Relaxed structures: P-31c Ti3O(10-11) on Pm-3m CsBr(110)

3 cells of Ti3O(10-11) on 6 of CsBr(110), with [1-10-1] along [2-21]; the film is strained by +0.1% and −3.8% in the plane and +1.8% along its normal. The learned potential PET-MAD placed the film on the substrate, for up to three pairs of terminations. DFT then relaxed up to 6 Å on each side of the interface, with the rest of the substrate held and the rest of the film rigid, and the same atoms of each slab alone.

The interface (36 Br, 36 Cs, 36 O and 108 Ti atoms), relaxed in r2SCAN+rVV10:
216
Lattice="4.2709 12.0799 0 -12.8127 0 0 0 0 43.2" pbc="T T F"
Cs -8.541 3.019 6.988
Cs -4.271 3.019 6.988
Cs 0 3.019 6.988
Br -6.407 6.035 6.975
Br -2.136 6.035 6.975
Br 2.135 6.035 6.975
Cs -8.541 9.059 6.988
Cs -4.271 9.059 6.988
Cs 0 9.059 6.988
Br -6.407 12.075 6.975
Br -2.136 12.075 6.975
Br 2.135 12.075 6.975
Cs -12.802 0.009 9.998
Cs -8.531 0.009 9.998
Cs -4.26 0.009 9.998
Br -10.686 3.018 9.992
Br -6.415 3.018 9.992
Br -2.144 3.018 9.992
Cs -8.531 6.049 9.998
Cs -4.26 6.049 9.998
Cs 0.011 6.049 9.998
Br -6.415 9.058 9.992
Br -2.144 9.058 9.992
Br 2.127 9.058 9.992
Br -10.677 0 13.028
Br -6.406 0 13.028
Br -2.135 0 13.028
Cs -8.542 3.02 13.028
Cs -4.271 3.02 13.028
Cs 0 3.02 13.028
Br -6.406 6.04 13.028
Br -2.135 6.04 13.028
Br 2.135 6.04 13.028
Cs -8.542 9.06 13.028
Cs -4.271 9.06 13.028
Cs 0 9.06 13.028
Cs -8.542 0 16.048
Cs -4.271 0 16.048
Cs 0 0 16.048
Br -10.677 3.02 16.048
Br -6.406 3.02 16.048
Br -2.135 3.02 16.048
Cs -8.542 6.04 16.048
Cs -4.271 6.04 16.048
Cs 0 6.04 16.048
Br -6.406 9.06 16.048
Br -2.135 9.06 16.048
Br 2.135 9.06 16.048
Br -6.378 0.017 19.047
Cs -0.073 2.956 18.966
Br -6.387 6.15 19.028
Br -10.68 0.058 19.055
Cs -8.479 3.073 19.118
Br 2.084 5.943 19.053
Br -2.14 5.999 19.105
Cs -0.062 8.935 19.091
Cs -8.561 9.075 19.137
Cs -4.307 9.118 19.093
Br 2.153 12.01 19.075
Cs -4.3 3.043 19.24
Cs -8.545 6.231 21.985
Cs 0.054 11.575 21.98
Cs -12.683 0.227 22.116
Cs -8.496 0.172 22.083
Cs 0.007 5.439 22.104
Br -6.416 3.559 22.151
Br -2.578 9.297 22.241
Cs -4.083 6.315 22.267
Br 1.944 8.672 22.295
Br -2.372 2.683 22.375
Br -6.707 9.279 22.612
Br -10.218 3.043 22.732
Ti -5.953 4.84 24.589
Ti -8.718 9.024 24.587
Ti -3.042 1.197 24.651
Ti -8.635 3.844 24.901
Ti 1.381 8.013 24.92
Ti -1.426 12 25.085
Ti -3.188 9.798 25.162
O 0.437 11.412 25.238
Ti -10.429 1.812 25.25
O -9.577 7.335 25.271
O -6.784 3.232 25.397
Ti -0.403 5.848 25.381
Ti -6.079 8.656 25.417
Ti -0.361 0.608 25.63
Ti -3.197 4.564 25.564
Ti -7.776 6.548 25.842
Ti 2.194 10.63 25.846
O -11.209 0.09 25.916
O -4.086 8.146 25.9
Ti -4.94 2.549 25.966
O -1.25 4.12 25.991
Ti -10.55 5.615 26.046
Ti -7.736 1.554 26.131
Ti -0.559 9.652 26.116
Ti -2.273 7.4 26.542
Ti -5.12 11.414 26.484
Ti 0.549 3.378 26.563
Ti -5.064 6.391 26.635
O -8.72 4.877 26.699
O 1.282 8.93 26.732
Ti -7.904 10.413 26.719
O -5.881 0.879 26.819
Ti -2.226 2.392 26.831
Ti -3.929 0.243 27.201
Ti -6.809 4.275 27.228
Ti -9.629 8.303 27.183
O -3.267 5.716 27.327
O -6.087 9.713 27.273
O -0.404 1.687 27.393
Ti -9.623 3.182 27.505
Ti 0.396 7.21 27.538
Ti -2.474 11.198 27.516
Ti -11.334 1.023 27.849
Ti -4.216 9.089 27.795
Ti -1.397 5.076 27.888
Ti -4.162 3.997 28.22
Ti -6.961 7.966 28.17
Ti 2.988 12 28.22
Ti -8.825 5.866 28.546
Ti -5.954 1.836 28.603
Ti 1.167 9.891 28.556
Ti -8.767 0.708 28.904
Ti 1.194 4.763 28.898
Ti -1.65 8.767 28.909
Ti -3.405 6.67 29.238
Ti -6.218 10.669 29.225
Ti -0.508 2.628 29.272
O -6.873 0.09 29.396
O -9.732 4.13 29.39
O 0.247 8.161 29.404
Ti -3.326 1.547 29.58
Ti -6.192 5.58 29.583
Ti -9.016 9.595 29.575
Ti -7.888 3.452 29.991
Ti 2.087 7.481 30.001
Ti -0.759 11.501 30.005
O -1.435 0.915 30.082
O -4.292 4.952 30.081
O -7.126 8.962 30.058
Ti -10.671 2.395 30.18
Ti -0.706 6.422 30.18
Ti -3.553 10.448 30.18
Ti -12.4 0.248 30.678
Ti -2.435 4.275 30.678
Ti -5.282 8.302 30.678
O -8.815 1.73 30.777
O 1.15 5.756 30.777
O -1.697 9.783 30.777
Ti -5.227 3.217 30.862
Ti -8.074 7.243 30.862
Ti 1.891 11.27 30.862
Ti -6.931 1.083 31.261
Ti -9.778 5.11 31.261
Ti 0.187 9.136 31.261
O -3.373 2.543 31.435
O -6.22 6.57 31.435
O 3.746 10.596 31.435
Ti -9.739 0.023 31.604
Ti 0.226 4.049 31.604
Ti -2.621 8.076 31.604
Ti -1.501 1.911 31.951
Ti -4.349 5.938 31.951
Ti -7.196 9.964 31.951
Ti -4.307 0.833 32.27
Ti -7.154 4.86 32.27
Ti 2.811 8.887 32.27
Ti -8.947 2.715 32.636
Ti 1.019 6.741 32.636
Ti -1.829 10.768 32.636
Ti -11.739 1.627 32.982
Ti -1.773 5.654 32.982
Ti -4.62 9.681 32.982
Ti -3.5 3.496 33.324
Ti -6.348 7.523 33.324
Ti 3.618 11.55 33.324
O -9.865 1 33.493
O 0.101 5.026 33.493
O -2.746 9.053 33.493
Ti -6.316 2.417 33.616
Ti -9.163 6.444 33.616
Ti 0.802 10.47 33.616
Ti -8.062 0.285 34.102
O -4.407 1.78 34.106
Ti -10.909 4.311 34.102
O -7.255 5.806 34.106
Ti -0.944 8.338 34.102
O 2.711 9.833 34.106
Ti -0.836 3.305 34.267
Ti -3.683 7.331 34.267
Ti -6.53 11.358 34.267
Ti -2.541 1.075 34.725
Ti -5.388 5.102 34.725
Ti -8.236 9.129 34.725
Ti -5.337 0.093 34.92
O -11.863 2.576 34.885
Ti -8.184 4.12 34.92
O -1.897 6.603 34.885
Ti 1.781 8.146 34.92
O -4.745 10.629 34.885
Ti -9.957 2.05 35.264
Ti 0.009 6.077 35.264
Ti -2.839 10.104 35.264
Ti 0.131 0.868 35.575
O -6.41 3.399 35.561
Ti -2.716 4.895 35.575
O -9.257 7.426 35.561
Ti -5.564 8.921 35.575
O 0.708 11.452 35.561
Ti -4.57 2.763 35.848
Ti -7.418 6.79 35.848
Ti 2.548 10.816 35.848
Ti -7.2 1.677 36.22
Ti -10.047 5.703 36.22
Ti -0.082 9.73 36.22

The strained slab of P-31c Ti3O(10-11) alone (36 O and 108 Ti atoms), relaxed in r2SCAN+rVV10:
144
Lattice="4.2709 12.0799 0 -12.8127 0 0 0 0 25.6" pbc="T T F"
Ti -3.056 1.036 6.991
Ti -5.904 5.062 6.991
Ti -8.751 9.089 6.991
Ti -8.592 3.949 7.345
Ti 1.373 7.975 7.345
Ti -1.473 12.002 7.345
Ti -10.379 1.799 7.651
O -6.738 3.321 7.658
Ti -0.414 5.825 7.651
O -9.586 7.348 7.658
Ti -3.261 9.852 7.651
O 0.38 11.374 7.658
Ti -0.366 0.589 7.943
Ti -3.213 4.616 7.943
Ti -6.061 8.643 7.943
Ti -4.936 2.558 8.238
Ti -7.783 6.585 8.238
Ti 2.182 10.612 8.238
O -11.21 0.1 8.324
O -1.244 4.127 8.324
O -4.092 8.154 8.324
Ti -7.705 1.599 8.448
Ti -10.553 5.626 8.448
Ti -0.587 9.653 8.448
Ti 0.563 3.382 8.916
Ti -2.285 7.409 8.916
Ti -5.132 11.436 8.916
O -5.874 0.885 9.12
Ti -2.229 2.381 9.113
O -8.721 4.912 9.12
Ti -5.076 6.408 9.112
O 1.244 8.938 9.12
Ti -7.923 10.434 9.113
Ti -3.953 0.257 9.573
Ti -6.801 4.284 9.573
Ti -9.648 8.31 9.573
O -0.416 1.691 9.719
O -3.263 5.718 9.719
O -6.11 9.745 9.719
Ti -9.6 3.184 9.892
Ti 0.365 7.211 9.892
Ti -2.482 11.238 9.892
Ti -11.351 1.049 10.223
Ti -1.385 5.076 10.223
Ti -4.232 9.102 10.223
Ti -4.141 3.964 10.582
Ti -6.988 7.99 10.582
Ti 2.977 12.017 10.582
Ti -5.972 1.848 10.936
Ti -8.819 5.874 10.936
Ti 1.146 9.901 10.936
Ti -8.777 0.731 11.277
Ti 1.188 4.757 11.277
Ti -1.659 8.784 11.277
Ti -0.539 2.638 11.625
Ti -3.386 6.665 11.625
Ti -6.233 10.692 11.625
O -6.885 0.11 11.77
O -9.732 4.137 11.77
O 0.233 8.163 11.77
Ti -3.341 1.553 11.955
Ti -6.188 5.58 11.955
Ti -9.036 9.607 11.955
O -1.446 0.925 12.449
Ti -7.889 3.462 12.372
O -4.293 4.952 12.448
Ti 2.076 7.488 12.372
O -7.141 8.978 12.448
Ti -0.771 11.515 12.372
Ti -10.68 2.404 12.555
Ti -0.714 6.431 12.555
Ti -3.561 10.457 12.555
Ti -12.409 0.258 13.053
Ti -2.443 4.284 13.053
Ti -5.29 8.311 13.053
O -8.823 1.739 13.152
Ti -5.235 3.226 13.237
O 1.142 5.765 13.152
Ti -8.082 7.252 13.237
O -1.705 9.792 13.152
Ti 1.883 11.279 13.237
Ti -6.939 1.092 13.636
Ti -9.787 5.119 13.636
Ti 0.179 9.146 13.636
O -3.381 2.552 13.81
O -6.228 6.579 13.81
O 3.737 10.605 13.81
Ti -9.747 0.032 13.979
Ti 0.218 4.059 13.979
Ti -2.629 8.085 13.979
Ti -1.51 1.92 14.326
Ti -4.357 5.947 14.326
Ti -7.204 9.973 14.326
Ti -4.315 0.843 14.645
Ti -7.163 4.869 14.645
Ti 2.803 8.896 14.645
Ti -8.955 2.724 15.011
Ti 1.01 6.75 15.011
Ti -1.837 10.777 15.011
Ti -11.747 1.637 15.357
Ti -1.781 5.663 15.357
Ti -4.629 9.69 15.357
Ti -3.509 3.505 15.698
Ti -6.356 7.532 15.698
Ti 3.61 11.559 15.698
O -9.873 1.009 15.868
O 0.093 5.035 15.868
O -2.755 9.062 15.868
Ti -6.324 2.426 15.991
Ti -9.171 6.453 15.991
Ti 0.794 10.479 15.991
Ti -8.07 0.294 16.477
O -4.415 1.789 16.481
Ti -10.918 4.32 16.477
O -7.263 5.815 16.481
Ti -0.952 8.347 16.477
O 2.703 9.842 16.481
Ti -0.844 3.314 16.642
Ti -3.691 7.34 16.642
Ti -6.539 11.367 16.642
Ti -2.549 1.084 17.1
Ti -5.397 5.111 17.1
Ti -8.244 9.138 17.1
Ti -5.345 0.102 17.295
O -11.871 2.585 17.26
Ti -8.193 4.129 17.295
O -1.905 6.612 17.26
Ti 1.773 8.155 17.295
O -4.753 10.638 17.26
Ti -9.965 2.059 17.64
Ti 0.001 6.086 17.64
Ti -2.847 10.113 17.64
O -6.418 3.408 17.936
O -9.266 7.435 17.936
O 0.7 11.461 17.936
Ti 0.123 0.877 17.95
Ti -2.725 4.904 17.95
Ti -5.572 8.931 17.95
Ti -4.579 2.772 18.223
Ti -7.426 6.799 18.223
Ti 2.539 10.825 18.223
Ti -7.208 1.686 18.595
Ti -10.055 5.713 18.595
Ti -0.09 9.739 18.595

The interface (36 Br, 36 Cs, 36 O and 108 Ti atoms), relaxed in r2SCAN+rVV10:
216
Lattice="4.2709 12.0799 0 -12.8127 0 0 0 0 43.2" pbc="T T F"
Br -6.407 6.035 6.938
Br -2.136 6.035 6.938
Br 2.135 6.035 6.938
Br -6.407 12.075 6.938
Br -2.136 12.075 6.938
Br 2.135 12.075 6.938
Cs -8.541 3.019 6.951
Cs -4.271 3.019 6.951
Cs 0 3.019 6.951
Cs -8.541 9.059 6.951
Cs -4.271 9.059 6.951
Cs 0 9.059 6.951
Cs -12.802 0.009 9.961
Cs -8.531 0.009 9.961
Cs -4.26 0.009 9.961
Br -10.686 3.018 9.955
Br -6.415 3.018 9.955
Br -2.144 3.018 9.955
Cs -8.531 6.049 9.961
Cs -4.26 6.049 9.961
Cs 0.011 6.049 9.961
Br -6.415 9.058 9.955
Br -2.144 9.058 9.955
Br 2.127 9.058 9.955
Br -10.677 0 12.991
Br -6.406 0 12.991
Br -2.135 0 12.991
Cs -8.542 3.02 12.991
Cs -4.271 3.02 12.991
Cs 0 3.02 12.991
Br -6.406 6.04 12.991
Br -2.135 6.04 12.991
Br 2.135 6.04 12.991
Cs -8.542 9.06 12.991
Cs -4.271 9.06 12.991
Cs 0 9.06 12.991
Cs -8.542 0 16.011
Cs -4.271 0 16.011
Cs 0 0 16.011
Br -10.677 3.02 16.011
Br -6.406 3.02 16.011
Br -2.135 3.02 16.011
Cs -8.542 6.04 16.011
Cs -4.271 6.04 16.011
Cs 0 6.04 16.011
Br -6.406 9.06 16.011
Br -2.135 9.06 16.011
Br 2.135 9.06 16.011
Br 2.161 6.153 18.948
Cs -0.026 9.048 18.895
Br -6.361 0.048 18.987
Br -10.631 0.074 18.985
Cs -0.016 3.019 19.034
Br -6.39 6.016 19.033
Br -2.149 5.988 19.025
Cs -4.301 9.057 19.036
Br 2.151 12.05 19.047
Cs -8.6 3.172 19.07
Cs -4.244 2.979 19.162
Cs -8.502 9.093 19.194
Cs -8.427 0.115 21.806
Cs 0.126 6.41 21.929
Br -10.892 3.396 21.984
Cs -4.369 6.187 22.023
Cs 0.072 11.508 22.03
Br -2.191 8.968 22.062
Br -6.306 9.23 22.122
Cs -12.586 0.036 22.174
Cs -8.495 6.174 22.289
Br 2.581 9.077 22.774
Br -2.474 2.216 22.889
Br -6.616 3.463 23.079
Ti 1.388 4.145 24.574
Ti -1.637 8.241 24.627
Ti -8.589 0.025 24.826
Ti -6.229 10.122 24.879
Ti -0.632 2.218 24.992
O 0.084 7.505 24.969
O -2.624 11.257 24.966
O -9.764 3.387 25.08
Ti -3.307 6.013 25.108
Ti -8.974 9.056 25.215
Ti -6.053 4.913 25.339
Ti -3.266 1.077 25.351
Ti -7.953 2.753 25.477
Ti 1.936 6.86 25.501
O -7.107 8.396 25.55
O -1.414 0.398 25.606
Ti -10.694 1.742 25.748
O -4.21 4.267 25.66
Ti -0.681 5.781 25.701
Ti -0.795 11.004 25.665
Ti -3.661 9.868 26.074
Ti -5.323 7.589 26.171
Ti -8.16 11.693 26.167
Ti -8.033 6.701 26.347
Ti -2.417 3.638 26.389
O 1.183 5.138 26.363
O -1.695 9.171 26.395
Ti 1.935 10.757 26.412
O -8.836 1.16 26.456
Ti -5.206 2.657 26.58
Ti -9.711 4.546 26.783
Ti 0.238 8.593 26.788
Ti -6.894 0.491 26.855
O -9.068 9.996 27.044
O -6.256 5.964 27.079
O -3.373 1.926 27.175
Ti 0.305 3.448 27.219
Ti -5.481 11.523 27.227
Ti -2.594 7.446 27.258
Ti -7.163 9.373 27.476
Ti -1.466 1.301 27.571
Ti -4.377 5.322 27.597
Ti -7.145 4.22 27.835
Ti 2.862 8.242 27.82
Ti -4.252 0.179 27.913
Ti 1.028 6.126 28.207
Ti -8.929 2.101 28.252
Ti -1.81 10.117 28.263
Ti -11.72 0.978 28.6
Ti -1.743 5.032 28.603
Ti -4.608 8.983 28.609
Ti -6.374 6.916 28.922
Ti 3.641 10.923 28.915
Ti -3.464 2.881 29
O -9.827 0.347 29.105
O 0.15 4.392 29.087
O -2.707 8.387 29.123
Ti -6.29 1.78 29.287
Ti -9.145 5.811 29.266
Ti 0.837 9.839 29.258
Ti -10.828 3.704 29.686
O -7.241 5.178 29.746
Ti -0.854 7.727 29.695
O 2.736 9.204 29.733
Ti -3.711 11.743 29.684
O -4.385 1.158 29.776
Ti -0.805 2.657 29.86
Ti -3.672 6.667 29.901
Ti -6.519 10.688 29.869
Ti -2.535 0.499 30.373
Ti -5.382 4.525 30.373
Ti -8.229 8.552 30.373
O -11.762 1.979 30.472
O -1.797 6.006 30.472
O -4.644 10.033 30.472
Ti -8.174 3.467 30.557
Ti 1.791 7.493 30.557
Ti -1.056 11.52 30.557
Ti -9.871 1.335 30.961
Ti 0.095 5.361 30.961
Ti -2.752 9.388 30.961
O -6.331 2.798 31.142
O -9.178 6.824 31.142
O 0.787 10.851 31.142
Ti -12.686 0.263 31.27
Ti -2.721 4.29 31.27
Ti -5.568 8.316 31.27
Ti -4.463 2.157 31.624
Ti -7.31 6.183 31.624
Ti 2.656 10.21 31.624
Ti -7.244 1.081 31.988
Ti -10.091 5.108 31.988
Ti -0.126 9.135 31.988
Ti 0.954 2.947 32.345
Ti -1.893 6.974 32.345
Ti -4.741 11 32.345
Ti -1.864 1.879 32.67
Ti -4.711 5.906 32.67
Ti -7.558 9.932 32.67
Ti -6.476 3.778 33.039
Ti -9.323 7.805 33.039
Ti 0.642 11.831 33.039
O 0.024 1.238 33.15
O -2.823 5.264 33.15
O -5.671 9.291 33.15
Ti -9.262 2.666 33.346
Ti 0.703 6.692 33.346
Ti -2.144 10.719 33.346
Ti -10.966 0.505 33.742
Ti -1 4.532 33.742
Ti -3.848 8.559 33.742
O -7.357 2.043 33.829
O -10.204 6.07 33.829
O -0.239 10.096 33.829
Ti -3.788 3.53 33.885
Ti -6.635 7.557 33.885
Ti 3.331 11.584 33.885
Ti -5.508 1.341 34.488
Ti -8.356 5.367 34.488
Ti 1.61 9.394 34.488
O -1.972 2.825 34.577
O -4.82 6.852 34.577
O -7.667 10.878 34.577
Ti -8.264 0.348 34.653
Ti -11.111 4.374 34.653
Ti -1.146 8.401 34.653
Ti -0.04 2.196 35.029
Ti -2.888 6.223 35.029
Ti -5.735 10.25 35.029
Ti -2.714 1.025 35.303
O -9.355 3.636 35.301
Ti -5.561 5.051 35.303
O 0.61 7.663 35.301
Ti -8.409 9.078 35.303
O -2.237 11.69 35.301
Ti -7.519 3.011 35.585
Ti 2.446 7.038 35.585
Ti -0.401 11.065 35.585
Ti -10.21 1.894 35.929
Ti -0.244 5.92 35.929
Ti -3.092 9.947 35.929
Ti -2.369 3.919 36.226
Ti -5.216 7.946 36.226
Ti -8.064 11.973 36.226

The strained slab of P-31c Ti3O(10-11) alone (36 O and 108 Ti atoms), relaxed in r2SCAN+rVV10:
144
Lattice="4.2709 12.0799 0 -12.8127 0 0 0 0 25.6" pbc="T T F"
Ti -8.599 0.203 6.98
Ti 1.366 4.23 6.98
Ti -1.481 8.256 6.98
Ti -0.491 2.12 7.321
Ti -3.339 6.147 7.321
Ti -6.186 10.174 7.321
O -9.79 3.452 7.439
O 0.175 7.479 7.439
O -2.672 11.505 7.439
Ti -3.241 0.999 7.669
Ti -6.088 5.025 7.669
Ti -8.935 9.052 7.669
O -1.371 0.394 7.937
Ti -7.975 2.861 7.867
O -4.218 4.42 7.937
Ti 1.991 6.887 7.867
O -7.066 8.447 7.937
Ti -0.857 10.914 7.867
Ti -10.679 1.796 8.132
Ti -0.714 5.823 8.132
Ti -3.561 9.849 8.132
Ti -2.433 3.654 8.562
Ti -5.28 7.681 8.562
Ti -8.127 11.707 8.562
O -8.801 1.156 8.758
Ti -5.168 2.718 8.767
O 1.165 5.182 8.758
Ti -8.015 6.745 8.767
O -1.683 9.209 8.758
Ti 1.95 10.771 8.767
Ti -6.869 0.567 9.189
Ti -9.717 4.593 9.189
Ti 0.249 8.62 9.188
O -3.381 1.977 9.441
O -6.228 6.003 9.441
O -9.075 10.03 9.441
Ti 0.273 3.477 9.561
Ti -2.574 7.503 9.561
Ti -5.422 11.53 9.561
Ti -1.484 1.346 9.88
Ti -4.331 5.373 9.88
Ti -7.178 9.399 9.88
Ti -4.257 0.21 10.186
Ti -7.104 4.237 10.186
Ti 2.861 8.264 10.186
Ti -8.929 2.12 10.586
Ti 1.037 6.147 10.586
Ti -1.811 10.173 10.586
Ti -11.712 1.009 10.934
Ti -1.746 5.036 10.934
Ti -4.594 9.062 10.934
Ti -3.488 2.92 11.281
Ti -6.335 6.946 11.281
Ti 3.631 10.973 11.281
O -9.819 0.38 11.435
O 0.147 4.407 11.435
O -2.701 8.433 11.435
Ti -6.284 1.819 11.614
Ti -9.131 5.846 11.614
Ti 0.834 9.873 11.614
Ti -10.823 3.734 12.029
Ti -0.857 7.76 12.029
Ti -3.705 11.787 12.029
O -4.38 1.188 12.085
O -7.227 5.214 12.085
O 2.739 9.241 12.085
Ti -0.812 2.681 12.206
Ti -3.659 6.708 12.206
Ti -6.506 10.735 12.206
Ti -2.53 0.534 12.71
Ti -5.377 4.561 12.71
Ti -8.225 8.587 12.71
O -11.758 2.015 12.808
O -1.792 6.042 12.808
O -4.64 10.068 12.808
Ti -8.169 3.502 12.894
Ti 1.796 7.529 12.894
Ti -1.051 11.555 12.894
Ti -9.866 1.37 13.297
Ti 0.099 5.397 13.297
Ti -2.748 9.424 13.297
O -6.326 2.833 13.478
O -9.174 6.86 13.478
O 0.792 10.886 13.478
Ti -12.681 0.298 13.607
Ti -2.716 4.325 13.607
Ti -5.563 8.352 13.607
Ti -4.458 2.192 13.96
Ti -7.305 6.219 13.96
Ti 2.66 10.246 13.96
Ti -7.239 1.117 14.325
Ti -10.087 5.144 14.325
Ti -0.121 9.17 14.325
Ti 0.958 2.983 14.681
Ti -1.889 7.009 14.681
Ti -4.736 11.036 14.681
Ti -1.859 1.915 15.007
Ti -4.706 5.941 15.007
Ti -7.554 9.968 15.007
Ti -6.471 3.813 15.375
Ti -9.319 7.84 15.375
Ti 0.647 11.867 15.375
O 0.028 1.273 15.487
O -2.819 5.3 15.487
O -5.666 9.326 15.487
Ti -9.257 2.701 15.682
Ti 0.708 6.728 15.682
Ti -2.139 10.755 15.682
Ti -10.961 0.541 16.078
Ti -0.996 4.567 16.078
Ti -3.843 8.594 16.078
O -7.353 2.079 16.165
Ti -3.783 3.566 16.222
O -10.2 6.105 16.165
Ti -6.63 7.592 16.222
O -0.234 10.132 16.165
Ti 3.335 11.619 16.222
Ti -5.504 1.376 16.824
Ti -8.351 5.403 16.824
Ti 1.614 9.43 16.824
O -1.968 2.861 16.913
O -4.815 6.887 16.913
O -7.662 10.914 16.913
Ti -8.259 0.383 16.989
Ti -11.106 4.41 16.989
Ti -1.141 8.437 16.989
Ti -0.036 2.232 17.366
Ti -2.883 6.259 17.366
Ti -5.73 10.285 17.366
Ti -2.709 1.06 17.639
O -9.351 3.672 17.637
Ti -5.557 5.087 17.639
O 0.615 7.699 17.637
Ti -8.404 9.114 17.639
O -2.232 11.725 17.637
Ti -7.515 3.047 17.921
Ti 2.451 7.074 17.921
Ti -0.397 11.1 17.921
Ti -10.205 1.929 18.266
Ti -0.24 5.956 18.266
Ti -3.087 9.983 18.266
Ti -2.365 3.955 18.562
Ti -5.212 7.981 18.562
Ti -8.059 12.008 18.562
